Relaxed crystal structures

Ba3P2H2 (P3m1), relaxed in r2SCAN+rVV10:
{"group": "P3m1", "cell": {"a": 4.766, "c": 9.814}, "sites": [["P", "1a", 0, 0, 0], ["Ba", "1c", "2/3", "1/3", 0.1832], ["P", "1b", "1/3", "2/3", 0.3872], ["H", "1b", "1/3", "2/3", 0.5354], ["Ba", "1a", 0, 0, 0.5501], ["H", "1c", "2/3", "1/3", 0.6736], ["Ba", "1b", "1/3", "2/3", 0.8507]]}

Ba3P2 (Pnma), relaxed in r2SCAN+rVV10:
{"group": "Pnma", "cell": {"a": 12.719, "b": 4.634, "c": 11.808}, "sites": [["P", "4c", 0.9975, 0.25, 0.308], ["P", "4c", 0.305, 0.25, 0.5088], ["Ba", "4c", 0.0441, 0.25, 0.8732], ["Ba", "4c", 0.8847, 0.25, 0.5464], ["Ba", "4c", 0.2317, 0.25, 0.1983]]}

Ba3P2 (R-3c), relaxed in r2SCAN+rVV10:
{"group": "R-3c", "cell": {"a": 8.151, "c": 21.25}, "sites": [["P", "12c", 0, 0, 0.3555], ["Ba", "18e", 0.2933, 0, 0.25]]}

Ba5P3Cl (P63/mcm), relaxed in r2SCAN+rVV10:
{"group": "P6_3/mcm", "cell": {"a": 9.366, "c": 7.597}, "sites": [["Ba", "4d", "1/3", "2/3", 0], ["Ba", "6g", 0.2662, 0, 0.25], ["P", "6g", 0.6091, 0, 0.25], ["Cl", "2b", 0, 0, 0]]}
